Relaxed crystal structures

Ca2ScN2 (P-3m1), relaxed in r2SCAN:
{"group": "P-3m1", "cell": {"a": 3.379, "c": 9.044}, "sites": [["Sc", "1a", 0, 0, 0], ["N", "2d", "1/3", "2/3", 0.1411], ["Ca", "2d", "2/3", "1/3", 0.2826]]}

CaScC (R3m), relaxed in r2SCAN:
{"group": "R3m", "cell": {"a": 3.541, "c": 18.447}, "sites": [["C", "3a", 0, 0, 0], ["Ca", "3a", 0, 0, 0.2494], ["Sc", "3a", 0, 0, 0.7166]]}

Ca4ScN3 (R-3m), relaxed in r2SCAN:
{"group": "R-3m", "cell": {"a": 3.451, "c": 46.444}, "sites": [["Sc", "3a", 0, 0, 0], ["N", "3b", 0, 0, 0.5], ["N", "6c", 0, 0, 0.3061], ["Ca", "6c", 0, 0, 0.3878], ["Ca", "6c", 0, 0, 0.1941]]}

Ca2Sc2N3 (R-3m), relaxed in r2SCAN:
{"group": "R-3m", "cell": {"a": 3.309, "c": 34.916}, "sites": [["N", "3a", 0, 0, 0], ["Sc", "6c", 0, 0, 0.3699], ["N", "6c", 0, 0, 0.2599], ["Ca", "6c", 0, 0, 0.1105]]}

SrCaScN2 (P3m1), relaxed in r2SCAN:
{"group": "P3m1", "cell": {"a": 3.433, "c": 9.334}, "sites": [["Sc", "1a", 0, 0, 0], ["N", "1b", "1/3", "2/3", 0.1361], ["Ca", "1c", "2/3", "1/3", 0.2715], ["N", "1c", "2/3", "1/3", 0.8651], ["Sr", "1b", "1/3", "2/3", 0.7095]]}

CaMgScN2 (P3m1), relaxed in r2SCAN:
{"group": "P3m1", "cell": {"a": 3.283, "c": 8.436}, "sites": [["Sc", "1a", 0, 0, 0], ["N", "1b", "1/3", "2/3", 0.1515], ["Ca", "1c", "2/3", "1/3", 0.3081], ["N", "1c", "2/3", "1/3", 0.8466], ["Mg", "1b", "1/3", "2/3", 0.7294]]}

Ca4Sc3N5 (R-3m), relaxed in r2SCAN:
{"group": "R-3m", "cell": {"a": 3.337, "c": 62.044}, "sites": [["Sc", "3a", 0, 0, 0], ["N", "6c", 0, 0, 0.354], ["Ca", "6c", 0, 0, 0.2919], ["Ca", "6c", 0, 0, 0.438], ["N", "6c", 0, 0, 0.2078], ["Sc", "6c", 0, 0, 0.1462], ["N", "3b", 0, 0, 0.5]]}

Ca4Sc3N5 (Immm), relaxed in r2SCAN:
{"group": "Immm", "cell": {"a": 3.32, "b": 4.706, "c": 25.635}, "sites": [["Sc", "2a", 0, 0, 0], ["Sc", "4i", 0, 0, 0.4384], ["Ca", "4i", 0, 0, 0.1208], ["Ca", "4i", 0, 0, 0.3088], ["N", "2d", 0.5, 0, 0.5], ["N", "4j", 0.5, 0, 0.059], ["N", "4j", 0.5, 0, 0.3714]]}

Ca4Sc3N5 (P-3m1), relaxed in r2SCAN:
{"group": "P-3m1", "cell": {"a": 3.336, "c": 20.717}, "sites": [["Sc", "1a", 0, 0, 0], ["N", "2d", "1/3", "2/3", 0.0619], ["Ca", "2d", "2/3", "1/3", 0.1242], ["Ca", "2c", 0, 0, 0.3144], ["N", "2d", "1/3", "2/3", 0.3767], ["Sc", "2d", "2/3", "1/3", 0.4386], ["N", "1b", 0, 0, 0.5]]}
